Relaxed point defects in In2WO6 (P212121)

Each is one defect in a periodic cell, named by the atoms that it adds and removes. Nearby atoms may have rearranged, and its site needn't be the most stable one. Unless it was free, the lattice is the bulk crystal's, which may come from another functional.

One interstitial Zn atom (In32O96W16Zn, charge +2), loosely relaxed in r2SCAN:
145
Lattice="9.6609 0 0 4.8304 -8.9219 0 0 0 -20.5362" pbc="T T T"
O 6.158 -4.677 -20.227
O 11.012 -4.671 -20.239
O 5.881 -7.606 -20.138
O 10.722 -7.559 -20.12
O 1.099 -1.399 -20.066
O 5.924 -1.379 -20.057
In 9.677 -3.263 -19.465
In 4.833 -3.257 -19.434
W 9.672 -0.063 -19.301
W 4.843 -0.022 -19.326
In 7.223 -6.362 -19.169
In 12.149 -6.333 -19.2
O 3.835 -1.501 -18.593
O 8.648 -1.529 -18.604
O 8.594 -7.678 -18.274
O 13.442 -7.681 -18.276
O 8.477 -4.645 -18.251
O 3.532 -4.595 -18.219
O 5.923 -8.81 -17.708
O 10.76 -8.772 -17.72
O 6.248 -3.183 -17.588
O 10.974 -3.099 -17.583
O 10.947 -5.876 -17.411
O 6.243 -5.869 -17.316
In 2.492 -1.278 -16.993
In 7.236 -1.312 -17.04
W 7.598 -4.455 -16.66
Zn 4.884 -4.435 -16.7
W 11.832 -4.442 -16.677
In 4.835 -7.413 -16.38
In 9.687 -7.422 -16.393
O 3.508 -3.039 -16.017
O 8.468 -2.97 -16.034
O 3.511 -5.709 -15.778
O 8.336 -8.875 -15.654
O 13.144 -8.919 -15.69
O 8.458 -5.739 -15.689
O 10.934 -4.376 -15.086
O 6.233 -4.309 -15.145
O 1.336 -1.229 -15.098
O 6.137 -1.244 -15.115
O 6.161 -7.392 -14.723
O 11.012 -7.405 -14.745
In 4.84 -2.712 -14.269
In 9.696 -2.684 -14.254
W 7.215 -8.862 -14.072
W 12.039 -8.898 -14.107
In 12.108 -5.755 -13.762
In 7.173 -5.688 -13.731
O 8.299 -1.376 -13.357
O 3.489 -1.345 -13.342
O 13.142 -7.584 -13.245
O 8.278 -7.531 -13.222
O 3.773 -4.3 -13.105
O 8.613 -4.303 -13.12
O 1.263 -0.213 -12.568
O 6.096 -0.214 -12.584
O 5.922 -3.255 -12.488
O 10.763 -3.233 -12.491
O 5.828 -5.988 -12.163
O 10.69 -5.979 -12.204
In 2.399 -1.885 -11.58
In 7.223 -1.899 -11.584
In 4.8 -7.791 -11.482
In 9.644 -7.783 -11.497
W 4.802 -4.528 -11.463
W 9.652 -4.541 -11.496
O 3.706 -5.877 -10.768
O 8.555 -5.877 -10.775
O 8.599 -3.158 -10.67
O 3.761 -3.148 -10.649
O 3.492 -0.206 -10.544
O 8.318 -0.219 -10.546
O 5.948 -4.263 -9.98
O 10.782 -4.266 -9.995
O 1.305 -1.312 -9.864
O 6.129 -1.314 -9.872
O 6.124 -7.505 -9.74
O 10.958 -7.508 -9.75
W 7.205 -8.869 -9.003
W 12.033 -8.874 -9.005
In 7.236 -5.616 -8.977
In 12.054 -5.615 -8.972
In 4.817 -2.574 -8.869
In 9.643 -2.587 -8.889
O 8.264 -7.43 -8.348
O 13.089 -7.432 -8.349
O 3.726 -4.271 -7.975
O 8.557 -4.272 -7.976
O 8.283 -1.251 -8.033
O 3.456 -1.242 -8.024
O 1.316 -0.166 -7.422
O 6.141 -0.171 -7.428
O 5.885 -5.834 -7.283
O 10.713 -5.836 -7.278
O 5.916 -3.09 -7.12
O 10.739 -3.087 -7.122
In 4.795 -7.642 -6.759
In 9.621 -7.646 -6.751
W 4.804 -4.504 -6.397
W 9.634 -4.5 -6.395
In 2.413 -1.681 -6.137
In 7.245 -1.685 -6.139
O 3.72 -5.967 -5.809
O 8.55 -5.966 -5.807
O 3.727 -3.232 -5.445
O 8.552 -3.237 -5.437
O 3.734 -0.09 -5.427
O 8.565 -0.093 -5.44
O 5.908 -7.687 -4.825
O 10.741 -7.684 -4.823
O 5.902 -4.565 -4.821
O 10.731 -4.562 -4.82
O 1.091 -1.501 -4.459
O 5.932 -1.49 -4.454
In 7.235 -6.146 -4.141
In 12.066 -6.143 -4.142
W 4.848 -0.026 -3.872
W 9.674 -0.036 -3.886
In 4.841 -3.171 -3.535
In 9.657 -3.182 -3.524
O 13.376 -7.555 -3.139
O 8.551 -7.547 -3.129
O 3.761 -1.37 -2.989
O 8.587 -1.372 -2.988
O 8.331 -4.651 -2.822
O 3.496 -4.628 -2.849
O 5.91 -8.727 -2.29
O 10.737 -8.719 -2.275
O 6.19 -5.729 -2.224
O 11.034 -5.723 -2.223
O 6.19 -2.989 -1.911
O 11.021 -2.982 -1.916
In 4.807 -7.063 -1.385
In 9.64 -7.024 -1.376
W 2.433 -4.411 -1.287
W 7.24 -4.433 -1.27
In 2.417 -1.136 -1.318
In 7.247 -1.144 -1.311
O 3.503 -3.009 -0.567
O 8.325 -3.025 -0.562
O 8.337 -5.753 -0.352
O 3.549 -5.732 -0.39
O 8.523 -8.702 -0.263
O 13.346 -8.713 -0.249

One interstitial Zn atom (In32O96W16Zn), loosely relaxed in r2SCAN:
145
Lattice="9.6609 0 0 4.8304 -8.9219 0 0 0 -20.5362" pbc="T T T"
O 6.11 -4.794 -20.393
O 11.013 -4.677 -20.251
O 5.901 -7.588 -20.096
O 10.657 -7.533 -20.137
O 6.027 -1.261 -20.096
O 1.088 -1.42 -20.023
In 4.547 -3.545 -19.329
In 9.82 -3.316 -19.261
Zn 7.046 -2.816 -19.3
W 4.818 -0.079 -19.278
W 0.041 -0.031 -19.296
In 7.306 -6.286 -19.174
In 12.016 -6.41 -19.14
O 3.781 -1.52 -18.658
O 8.593 -1.539 -18.604
O 13.39 -7.747 -18.26
O 8.582 -7.64 -18.279
O 8.245 -4.469 -18.334
O 3.461 -4.855 -18.138
O 5.882 -8.817 -17.677
O 10.713 -8.798 -17.687
O 11.077 -3.101 -17.546
O 6.171 -5.792 -17.398
O 6.217 -2.98 -17.408
O 10.914 -5.848 -17.347
In 2.479 -1.288 -16.997
In 7.353 -1.174 -16.89
W 12.054 -4.473 -16.591
W 7.254 -4.39 -16.584
In 9.616 -7.27 -16.393
In 4.831 -7.208 -16.423
O 3.508 -2.99 -16.051
O 8.404 -2.946 -16.022
O 8.331 -8.853 -15.678
O 8.352 -5.669 -15.677
O 13.199 -8.768 -15.609
O 3.498 -5.713 -15.634
O 1.33 -1.255 -15.065
O 6.148 -4.364 -15.047
O 10.965 -4.402 -15.034
O 6.166 -1.222 -15.02
O 6.16 -7.417 -14.744
O 10.963 -7.429 -14.7
In 4.812 -2.77 -14.378
In 9.662 -2.782 -14.336
W 7.189 -8.886 -14.115
W 12.033 -8.862 -14.057
In 7.245 -5.746 -13.748
In 12.056 -5.744 -13.718
O 3.507 -1.367 -13.381
O 8.343 -1.359 -13.358
O 8.299 -7.561 -13.223
O 13.119 -7.541 -13.163
O 3.73 -4.275 -13.068
O 8.557 -4.275 -13.052
O 5.87 -3.203 -12.486
O 10.711 -3.214 -12.468
O 1.3 -0.187 -12.546
O 6.135 -0.182 -12.501
O 5.84 -5.962 -12.185
O 10.663 -5.964 -12.162
In 2.433 -1.895 -11.63
In 7.251 -1.903 -11.621
In 4.813 -7.776 -11.49
In 9.621 -7.771 -11.51
W 4.817 -4.512 -11.5
W 9.634 -4.514 -11.475
O 3.724 -5.878 -10.763
O 8.543 -5.881 -10.757
O 3.737 -3.166 -10.623
O 8.564 -3.16 -10.616
O 3.525 -0.229 -10.537
O 8.359 -0.235 -10.525
O 5.944 -4.262 -9.982
O 10.768 -4.256 -9.969
O 1.338 -1.328 -9.884
O 6.174 -1.345 -9.864
O 10.968 -7.526 -9.755
O 6.142 -7.52 -9.749
W 7.221 -8.887 -9.02
W 12.043 -8.882 -9.024
In 7.235 -5.617 -8.991
In 12.084 -5.61 -9.01
In 4.829 -2.595 -8.885
In 9.656 -2.564 -8.888
O 8.271 -7.439 -8.356
O 13.095 -7.434 -8.354
O 3.732 -4.279 -7.967
O 8.565 -4.276 -7.987
O 3.48 -1.253 -8.028
O 8.317 -1.236 -8.01
O 1.329 -0.188 -7.437
O 6.159 -0.192 -7.437
O 5.892 -5.858 -7.292
O 10.73 -5.849 -7.322
O 5.927 -3.106 -7.129
O 10.766 -3.099 -7.146
In 4.792 -7.675 -6.772
In 9.646 -7.663 -6.777
W 4.817 -4.521 -6.399
W 9.659 -4.518 -6.433
In 2.437 -1.7 -6.153
In 7.263 -1.697 -6.147
O 3.739 -5.991 -5.808
O 8.575 -5.987 -5.844
O 8.58 -3.251 -5.469
O 3.749 -0.104 -5.459
O 3.736 -3.254 -5.438
O 8.575 -0.103 -5.43
O 5.934 -7.718 -4.854
O 10.755 -7.708 -4.855
O 10.764 -4.585 -4.867
O 5.92 -4.572 -4.841
O 1.122 -1.513 -4.478
O 5.929 -1.529 -4.485
In 7.264 -6.18 -4.188
In 12.079 -6.177 -4.145
W 4.858 -0.06 -3.898
W 0.049 -0.046 -3.88
In 9.692 -3.216 -3.567
In 4.847 -3.21 -3.512
O 8.565 -7.595 -3.15
O 13.404 -7.579 -3.136
O 3.774 -1.394 -3.005
O 8.626 -1.409 -3.019
O 8.35 -4.684 -2.916
O 3.517 -4.687 -2.848
O 5.921 -8.743 -2.284
O 10.779 -8.738 -2.334
O 6.211 -5.799 -2.305
O 11.001 -5.748 -2.278
O 6.267 -2.991 -1.964
O 10.997 -2.999 -1.942
In 9.656 -7.097 -1.38
In 4.817 -7.035 -1.362
W 7.273 -4.502 -1.352
In 7.296 -1.136 -1.377
W 12.06 -4.458 -1.292
In 2.421 -1.178 -1.304
O 3.47 -3.052 -0.632
O 3.498 -5.78 -0.351
O 8.405 -5.737 -0.414
O 8.251 -3.036 -0.383
O 8.519 -8.746 -0.279
O 13.392 -8.729 -0.273

One interstitial Zn atom (In32O96W16Zn, charge +1, atomic moments summing to 0.9 μB), loosely relaxed in r2SCAN:
145
Lattice="9.6609 0 0 4.8304 -8.9219 0 0 0 -20.5362" pbc="T T T"
O 11.017 -4.693 -20.258
O 5.899 -7.614 -20.157
O 6.153 -4.672 -20.238
O 10.734 -7.57 -20.125
O 1.104 -1.414 -20.067
O 5.929 -1.393 -20.057
In 4.834 -3.264 -19.418
In 9.68 -3.287 -19.438
W 9.667 -0.084 -19.3
W 4.852 -0.028 -19.323
In 7.21 -6.373 -19.165
In 12.148 -6.336 -19.186
O 3.836 -1.503 -18.611
O 8.626 -1.522 -18.62
O 8.593 -7.693 -18.282
O 13.457 -7.658 -18.281
O 8.448 -4.672 -18.269
O 3.532 -4.592 -18.211
O 5.92 -8.818 -17.71
O 10.763 -8.785 -17.718
O 6.236 -3.189 -17.58
O 10.976 -3.08 -17.598
O 10.922 -5.879 -17.44
O 6.226 -5.877 -17.321
In 2.492 -1.289 -17.004
In 7.238 -1.329 -17.033
W 7.59 -4.468 -16.664
Zn 4.875 -4.439 -16.674
W 11.829 -4.433 -16.671
In 4.829 -7.404 -16.398
In 9.693 -7.396 -16.413
O 8.478 -2.951 -16.056
O 3.518 -3.007 -16.019
O 3.52 -5.724 -15.767
O 8.336 -8.859 -15.665
O 13.147 -8.919 -15.687
O 8.448 -5.743 -15.669
O 10.933 -4.375 -15.075
O 6.221 -4.301 -15.124
O 1.338 -1.225 -15.096
O 6.134 -1.238 -15.108
O 6.15 -7.398 -14.725
O 11.007 -7.41 -14.746
In 4.834 -2.714 -14.279
In 9.686 -2.691 -14.284
W 7.214 -8.861 -14.092
W 12.04 -8.898 -14.115
In 12.11 -5.753 -13.784
In 7.168 -5.688 -13.746
O 8.305 -1.376 -13.357
O 3.495 -1.337 -13.343
O 13.138 -7.579 -13.241
O 8.274 -7.524 -13.223
O 3.76 -4.295 -13.093
O 8.602 -4.298 -13.113
O 1.27 -0.206 -12.565
O 6.102 -0.212 -12.576
O 5.91 -3.244 -12.482
O 10.747 -3.218 -12.494
O 5.828 -5.978 -12.164
O 10.694 -5.968 -12.209
In 2.398 -1.877 -11.594
In 7.225 -1.894 -11.592
In 4.804 -7.79 -11.495
In 9.642 -7.778 -11.514
W 4.796 -4.522 -11.469
W 9.65 -4.534 -11.507
O 3.707 -5.875 -10.761
O 8.557 -5.873 -10.774
O 8.593 -3.155 -10.666
O 3.753 -3.142 -10.646
O 3.498 -0.202 -10.539
O 8.324 -0.215 -10.54
O 5.941 -4.258 -9.977
O 10.779 -4.259 -9.996
O 1.309 -1.311 -9.865
O 6.134 -1.315 -9.869
O 10.959 -7.508 -9.755
O 6.125 -7.504 -9.742
W 7.207 -8.867 -9.005
W 12.034 -8.87 -9.007
In 7.234 -5.61 -8.982
In 12.05 -5.609 -8.973
In 4.815 -2.574 -8.871
In 9.643 -2.586 -8.891
O 8.261 -7.425 -8.341
O 13.086 -7.428 -8.342
O 3.722 -4.267 -7.971
O 8.554 -4.27 -7.972
O 3.457 -1.24 -8.02
O 8.284 -1.249 -8.03
O 1.316 -0.165 -7.423
O 6.142 -0.167 -7.426
O 5.881 -5.831 -7.285
O 10.709 -5.835 -7.278
O 5.914 -3.085 -7.118
O 10.738 -3.084 -7.122
In 4.794 -7.642 -6.752
In 9.621 -7.645 -6.743
W 4.804 -4.501 -6.393
W 9.631 -4.497 -6.391
In 2.413 -1.678 -6.133
In 7.245 -1.677 -6.134
O 3.719 -5.964 -5.803
O 8.548 -5.963 -5.8
O 3.728 -3.229 -5.438
O 8.553 -3.233 -5.433
O 3.734 -0.088 -5.423
O 8.567 -0.09 -5.436
O 5.911 -7.688 -4.826
O 10.742 -7.687 -4.821
O 5.904 -4.561 -4.824
O 10.733 -4.561 -4.823
O 1.089 -1.507 -4.461
O 5.927 -1.496 -4.454
In 7.235 -6.146 -4.128
In 12.068 -6.148 -4.132
W 4.848 -0.031 -3.86
W 9.678 -0.037 -3.873
In 4.841 -3.178 -3.519
In 9.663 -3.187 -3.511
O 13.386 -7.558 -3.13
O 8.557 -7.548 -3.124
O 3.76 -1.369 -2.983
O 8.588 -1.373 -2.988
O 3.5 -4.642 -2.853
O 8.334 -4.654 -2.829
O 5.924 -8.736 -2.297
O 10.745 -8.722 -2.278
O 6.189 -5.728 -2.233
O 11.033 -5.728 -2.233
O 6.195 -2.982 -1.915
O 11.027 -2.981 -1.914
In 4.824 -7.062 -1.369
In 9.647 -7.023 -1.366
W 2.438 -4.419 -1.278
W 7.248 -4.432 -1.26
In 2.418 -1.144 -1.294
In 7.25 -1.15 -1.298
O 3.513 -3.021 -0.568
O 8.335 -3.032 -0.57
O 8.338 -5.758 -0.351
O 3.55 -5.742 -0.387
O 8.54 -8.707 -0.274
O 13.352 -8.716 -0.26

One interstitial Mg atom (In32MgO96W16, charge +2), loosely relaxed in r2SCAN:
145
Lattice="9.6609 0 0 4.8304 -8.9219 0 0 0 -20.5362" pbc="T T T"
O 6.173 -4.67 -20.267
O 10.999 -4.649 -20.269
O 5.877 -7.598 -20.13
O 10.708 -7.577 -20.15
O 5.948 -1.406 -20.059
O 1.095 -1.406 -20.041
W 4.871 -0.062 -19.352
In 4.851 -3.325 -19.338
In 9.664 -3.311 -19.321
W 9.668 -0.073 -19.311
In 7.284 -6.36 -19.233
In 12.102 -6.335 -19.238
O 3.833 -1.523 -18.655
O 8.617 -1.507 -18.608
O 8.548 -7.735 -18.308
O 13.379 -7.69 -18.319
O 3.567 -4.668 -18.243
O 8.393 -4.671 -18.232
O 5.869 -8.763 -17.687
O 10.72 -8.757 -17.713
O 6.173 -3.119 -17.565
O 11.045 -3.055 -17.594
O 6.196 -5.839 -17.459
O 11.007 -5.802 -17.474
In 2.507 -1.199 -17.084
In 7.205 -1.289 -17.037
W 2.434 -4.384 -16.749
W 7.272 -4.437 -16.712
In 9.651 -7.161 -16.554
In 4.783 -7.131 -16.562
O 3.495 -2.921 -16.09
O 8.304 -2.938 -16.072
O 13.202 -8.819 -15.727
O 3.492 -5.675 -15.712
O 8.361 -5.692 -15.703
O 8.278 -8.773 -15.646
O 10.979 -4.409 -15.164
O 6.181 -4.46 -15.12
O 1.208 -1.281 -15.125
O 6.121 -1.224 -15.027
O 10.95 -7.513 -14.776
O 6.028 -7.426 -14.787
In 4.825 -2.955 -14.442
In 9.628 -2.96 -14.429
W 6.89 -8.914 -14.158
Mg 9.607 -8.899 -14.13
W 12.317 -8.891 -14.132
In 7.277 -5.785 -13.777
In 11.995 -5.738 -13.834
O 3.443 -1.374 -13.5
O 8.368 -1.412 -13.413
O 8.272 -7.656 -13.249
O 13.174 -7.553 -13.219
O 3.734 -4.342 -13.104
O 8.563 -4.305 -13.094
O 1.192 -0.169 -12.558
O 6.108 -0.131 -12.622
O 5.871 -3.205 -12.537
O 10.726 -3.201 -12.544
O 5.847 -5.984 -12.216
O 10.657 -5.951 -12.226
In 2.459 -1.896 -11.661
In 7.173 -1.861 -11.619
W 4.829 -4.521 -11.518
W 9.656 -4.47 -11.49
In 9.656 -7.706 -11.385
In 4.814 -7.718 -11.344
O 3.734 -5.858 -10.75
O 8.569 -5.832 -10.763
O 3.775 -3.152 -10.671
O 8.595 -3.095 -10.695
O 3.508 -0.212 -10.59
O 8.307 -0.207 -10.579
O 5.981 -4.251 -10.032
O 10.803 -4.237 -10.016
O 1.342 -1.301 -9.93
O 6.121 -1.276 -9.886
O 6.173 -7.483 -9.717
O 10.992 -7.467 -9.716
W 7.252 -8.892 -9.013
W 12.054 -8.868 -8.991
In 7.256 -5.6 -8.97
In 12.084 -5.593 -8.967
In 4.852 -2.6 -8.896
In 9.683 -2.554 -8.906
O 8.309 -7.447 -8.374
O 13.137 -7.438 -8.368
O 3.482 -1.257 -8.053
O 8.298 -1.249 -8.053
O 3.758 -4.264 -7.986
O 8.595 -4.25 -8.006
O 1.331 -0.186 -7.459
O 6.165 -0.161 -7.43
O 5.915 -5.829 -7.289
O 10.74 -5.826 -7.291
O 5.947 -3.084 -7.138
O 10.774 -3.076 -7.15
In 4.836 -7.639 -6.759
In 9.649 -7.626 -6.746
W 4.83 -4.494 -6.393
W 9.658 -4.484 -6.409
In 2.436 -1.679 -6.14
In 7.267 -1.676 -6.135
O 3.746 -5.958 -5.821
O 8.564 -5.945 -5.831
O 3.756 -3.224 -5.454
O 8.586 -3.221 -5.457
O 3.763 -0.094 -5.455
O 8.596 -0.089 -5.456
O 5.945 -7.684 -4.84
O 10.766 -7.68 -4.833
O 5.93 -4.549 -4.833
O 10.76 -4.549 -4.848
O 1.116 -1.496 -4.476
O 5.944 -1.498 -4.472
In 7.258 -6.133 -4.139
In 12.09 -6.136 -4.14
W 0.043 -0.028 -3.884
W 4.867 -0.033 -3.882
In 4.859 -3.174 -3.521
In 9.695 -3.177 -3.531
O 8.573 -7.547 -3.16
O 13.415 -7.546 -3.153
O 3.781 -1.362 -2.995
O 8.614 -1.367 -3.007
O 3.512 -4.622 -2.856
O 8.349 -4.626 -2.85
O 5.939 -8.729 -2.299
O 10.769 -8.723 -2.3
O 6.218 -5.718 -2.236
O 11.045 -5.708 -2.246
O 6.236 -2.963 -1.936
O 11.062 -2.959 -1.939
In 4.841 -7.044 -1.385
In 9.664 -7.029 -1.411
W 2.445 -4.399 -1.278
W 7.278 -4.403 -1.274
In 2.436 -1.147 -1.297
In 7.282 -1.145 -1.317
O 3.539 -3.032 -0.546
O 8.362 -3.033 -0.534
O 8.375 -5.751 -0.4
O 3.538 -5.748 -0.408
O 8.541 -8.705 -0.292
O 13.365 -8.71 -0.279

One interstitial Mg atom (In32MgO96W16), loosely relaxed in r2SCAN:
145
Lattice="9.6609 0 0 4.8304 -8.9219 0 0 0 -20.5362" pbc="T T T"
O 11.025 -4.699 -20.267
O 5.909 -7.614 -20.168
O 6.154 -4.663 -20.246
O 10.744 -7.563 -20.13
O 1.108 -1.413 -20.07
O 5.936 -1.39 -20.052
In 4.833 -3.256 -19.429
In 9.685 -3.29 -19.447
W 9.669 -0.086 -19.303
W 4.852 -0.019 -19.324
In 7.194 -6.364 -19.16
In 12.162 -6.325 -19.191
O 3.835 -1.496 -18.615
O 8.626 -1.522 -18.622
O 8.591 -7.68 -18.284
O 13.459 -7.65 -18.28
O 8.437 -4.67 -18.27
O 3.557 -4.589 -18.189
O 5.925 -8.815 -17.711
O 10.76 -8.776 -17.715
O 6.215 -3.194 -17.556
O 10.989 -3.074 -17.602
O 10.924 -5.87 -17.442
O 6.196 -5.846 -17.323
In 2.503 -1.287 -16.995
In 7.231 -1.327 -17.038
W 7.584 -4.455 -16.664
Mg 4.878 -4.437 -16.673
W 11.836 -4.425 -16.676
In 4.829 -7.407 -16.399
In 9.687 -7.388 -16.412
O 8.478 -2.942 -16.052
O 3.553 -3.022 -16.04
O 3.545 -5.692 -15.777
O 8.34 -8.853 -15.662
O 8.433 -5.742 -15.667
O 8.317 0.001 -15.691
O 10.944 -4.368 -15.076
O 6.194 -4.305 -15.144
O 1.346 -1.223 -15.101
O 6.135 -1.233 -15.111
O 11.011 -7.397 -14.754
O 6.142 -7.39 -14.724
In 4.835 -2.699 -14.272
In 9.69 -2.676 -14.281
W 12.041 -8.891 -14.114
W 7.215 -8.848 -14.085
In 7.156 -5.669 -13.754
In 12.122 -5.748 -13.792
O 8.312 -1.365 -13.351
O 3.502 -1.328 -13.336
O 13.143 -7.569 -13.247
O 8.273 -7.506 -13.227
O 3.757 -4.282 -13.09
O 8.599 -4.287 -13.115
O 1.269 -0.199 -12.564
O 6.103 -0.204 -12.58
O 5.913 -3.235 -12.487
O 10.747 -3.204 -12.498
O 5.83 -5.971 -12.164
O 10.7 -5.959 -12.217
In 2.401 -1.874 -11.594
In 7.226 -1.89 -11.594
In 4.801 -7.783 -11.496
In 9.641 -7.769 -11.52
W 4.796 -4.52 -11.468
W 9.651 -4.531 -11.514
O 3.705 -5.875 -10.763
O 8.559 -5.873 -10.78
O 8.587 -3.148 -10.662
O 3.747 -3.134 -10.639
O 3.501 -0.196 -10.537
O 8.326 -0.211 -10.539
O 5.936 -4.252 -9.975
O 10.773 -4.254 -9.998
O 1.308 -1.304 -9.87
O 6.132 -1.309 -9.875
O 10.96 -7.5 -9.76
O 6.127 -7.496 -9.745
W 7.208 -8.856 -9.011
W 12.031 -8.859 -9.012
In 7.238 -5.602 -8.995
In 12.052 -5.599 -8.982
In 4.811 -2.563 -8.878
In 9.638 -2.574 -8.902
O 8.265 -7.411 -8.346
O 13.089 -7.415 -8.348
O 3.718 -4.256 -7.971
O 8.551 -4.262 -7.974
O 3.462 -1.231 -8.016
O 8.288 -1.242 -8.028
O 1.319 -0.159 -7.426
O 6.142 -0.161 -7.429
O 5.881 -5.824 -7.295
O 10.708 -5.829 -7.285
O 5.916 -3.077 -7.128
O 10.739 -3.079 -7.135
In 4.794 -7.639 -6.761
In 9.618 -7.641 -6.749
W 4.806 -4.494 -6.402
W 9.632 -4.49 -6.401
In 2.415 -1.675 -6.143
In 7.249 -1.671 -6.145
O 3.723 -5.959 -5.808
O 8.549 -5.957 -5.804
O 3.733 -3.221 -5.441
O 8.555 -3.226 -5.439
O 3.731 -0.08 -5.426
O 8.565 -0.081 -5.443
O 5.913 -7.681 -4.838
O 10.744 -7.682 -4.833
O 5.913 -4.551 -4.838
O 10.739 -4.551 -4.835
O 1.091 -1.502 -4.473
O 5.93 -1.49 -4.464
In 7.235 -6.142 -4.133
In 12.067 -6.145 -4.141
W 0.018 -0.031 -3.88
W 4.848 -0.027 -3.865
In 4.85 -3.179 -3.524
In 9.669 -3.182 -3.52
O 13.389 -7.554 -3.134
O 8.562 -7.54 -3.128
O 3.764 -1.364 -2.99
O 8.591 -1.366 -2.997
O 3.501 -4.639 -2.868
O 8.338 -4.647 -2.839
O 5.932 -8.727 -2.311
O 10.749 -8.711 -2.288
O 6.186 -5.718 -2.254
O 11.033 -5.725 -2.249
O 6.193 -2.966 -1.919
O 11.023 -2.97 -1.917
In 4.835 -7.052 -1.373
In 9.653 -7.012 -1.366
W 2.442 -4.413 -1.289
W 7.256 -4.423 -1.267
In 2.418 -1.137 -1.296
In 7.249 -1.142 -1.3
O 3.514 -3.012 -0.576
O 8.337 -3.025 -0.581
O 3.562 -5.734 -0.39
O 8.549 -8.702 -0.283
O 13.359 -8.713 -0.267
O 8.338 -5.756 -0.348

One interstitial Mg atom (In32MgO96W16, charge +1, atomic moments summing to 0.9 μB), loosely relaxed in r2SCAN:
145
Lattice="9.6609 0 0 4.8304 -8.9219 0 0 0 -20.5362" pbc="T T T"
O 11.02 -4.691 -20.263
O 5.903 -7.613 -20.16
O 6.152 -4.663 -20.241
O 10.74 -7.562 -20.125
O 1.106 -1.412 -20.071
O 5.934 -1.385 -20.053
In 4.832 -3.254 -19.425
In 9.684 -3.282 -19.447
W 9.669 -0.082 -19.3
W 4.853 -0.016 -19.325
In 7.196 -6.362 -19.157
In 12.16 -6.322 -19.188
O 3.836 -1.493 -18.614
O 8.627 -1.521 -18.621
O 8.594 -7.68 -18.286
O 13.459 -7.655 -18.284
O 8.444 -4.66 -18.273
O 3.555 -4.588 -18.19
O 5.925 -8.817 -17.709
O 10.76 -8.779 -17.715
O 6.214 -3.196 -17.557
O 10.984 -3.074 -17.604
O 10.928 -5.874 -17.439
O 6.2 -5.846 -17.322
In 2.504 -1.289 -16.997
In 7.228 -1.332 -17.04
W 7.588 -4.457 -16.666
Mg 4.878 -4.438 -16.673
W 11.832 -4.427 -16.678
In 4.828 -7.406 -16.4
In 9.691 -7.39 -16.413
O 8.473 -2.943 -16.052
O 3.551 -3.024 -16.041
O 3.546 -5.695 -15.778
O 8.339 -8.853 -15.663
O 13.143 -8.919 -15.692
O 8.437 -5.742 -15.674
O 10.947 -4.362 -15.075
O 6.197 -4.304 -15.146
O 1.345 -1.221 -15.096
O 6.133 -1.231 -15.107
O 11.012 -7.402 -14.752
O 6.148 -7.392 -14.727
In 4.831 -2.703 -14.276
In 9.688 -2.682 -14.285
W 12.039 -8.894 -14.118
W 7.214 -8.847 -14.09
In 7.158 -5.668 -13.756
In 12.125 -5.749 -13.798
O 8.307 -1.366 -13.358
O 3.498 -1.325 -13.342
O 13.142 -7.572 -13.248
O 8.272 -7.509 -13.227
O 3.757 -4.282 -13.09
O 8.602 -4.289 -13.119
O 1.271 -0.197 -12.566
O 6.104 -0.203 -12.579
O 5.912 -3.238 -12.484
O 10.744 -3.202 -12.492
O 5.824 -5.969 -12.172
O 10.698 -5.956 -12.222
In 2.402 -1.868 -11.595
In 7.228 -1.888 -11.595
In 4.802 -7.781 -11.498
In 9.642 -7.766 -11.52
W 4.796 -4.515 -11.468
W 9.655 -4.528 -11.515
O 3.709 -5.869 -10.763
O 8.561 -5.867 -10.78
O 8.592 -3.152 -10.669
O 3.754 -3.135 -10.647
O 3.502 -0.193 -10.542
O 8.327 -0.21 -10.544
O 5.941 -4.252 -9.98
O 10.781 -4.254 -10.003
O 1.312 -1.305 -9.867
O 6.136 -1.309 -9.873
O 10.962 -7.5 -9.763
O 6.128 -7.497 -9.749
W 7.208 -8.858 -9.01
W 12.033 -8.862 -9.012
In 7.238 -5.602 -8.989
In 12.052 -5.601 -8.976
In 4.816 -2.565 -8.873
In 9.642 -2.579 -8.898
O 8.263 -7.417 -8.346
O 13.087 -7.421 -8.348
O 3.722 -4.257 -7.975
O 8.555 -4.263 -7.978
O 3.46 -1.23 -8.024
O 8.287 -1.24 -8.035
O 1.318 -0.157 -7.429
O 6.143 -0.159 -7.434
O 5.881 -5.824 -7.295
O 10.709 -5.829 -7.286
O 5.917 -3.078 -7.124
O 10.74 -3.078 -7.131
In 4.795 -7.635 -6.758
In 9.619 -7.638 -6.747
W 4.806 -4.494 -6.399
W 9.633 -4.49 -6.398
In 2.414 -1.673 -6.14
In 7.247 -1.671 -6.141
O 3.721 -5.957 -5.809
O 8.548 -5.955 -5.806
O 3.732 -3.222 -5.445
O 8.556 -3.227 -5.44
O 3.734 -0.082 -5.428
O 8.567 -0.083 -5.443
O 5.913 -7.682 -4.834
O 10.743 -7.682 -4.829
O 5.909 -4.555 -4.833
O 10.735 -4.555 -4.831
O 1.089 -1.501 -4.47
O 5.929 -1.488 -4.461
In 7.236 -6.142 -4.134
In 12.068 -6.145 -4.14
W 0.018 -0.031 -3.879
W 4.848 -0.025 -3.864
In 4.848 -3.174 -3.526
In 9.666 -3.179 -3.519
O 13.39 -7.552 -3.136
O 8.56 -7.541 -3.129
O 3.763 -1.364 -2.988
O 8.591 -1.366 -2.994
O 3.5 -4.634 -2.862
O 8.336 -4.646 -2.833
O 5.928 -8.729 -2.306
O 10.747 -8.713 -2.284
O 6.188 -5.719 -2.242
O 11.035 -5.724 -2.24
O 6.197 -2.975 -1.918
O 11.029 -2.976 -1.919
In 4.829 -7.057 -1.373
In 9.649 -7.015 -1.368
W 2.441 -4.413 -1.288
W 7.251 -4.428 -1.264
In 2.418 -1.137 -1.298
In 7.25 -1.142 -1.302
O 3.512 -3.013 -0.572
O 8.336 -3.028 -0.575
O 8.331 -5.757 -0.352
O 3.557 -5.731 -0.392
O 8.546 -8.703 -0.28
O 13.357 -8.713 -0.264
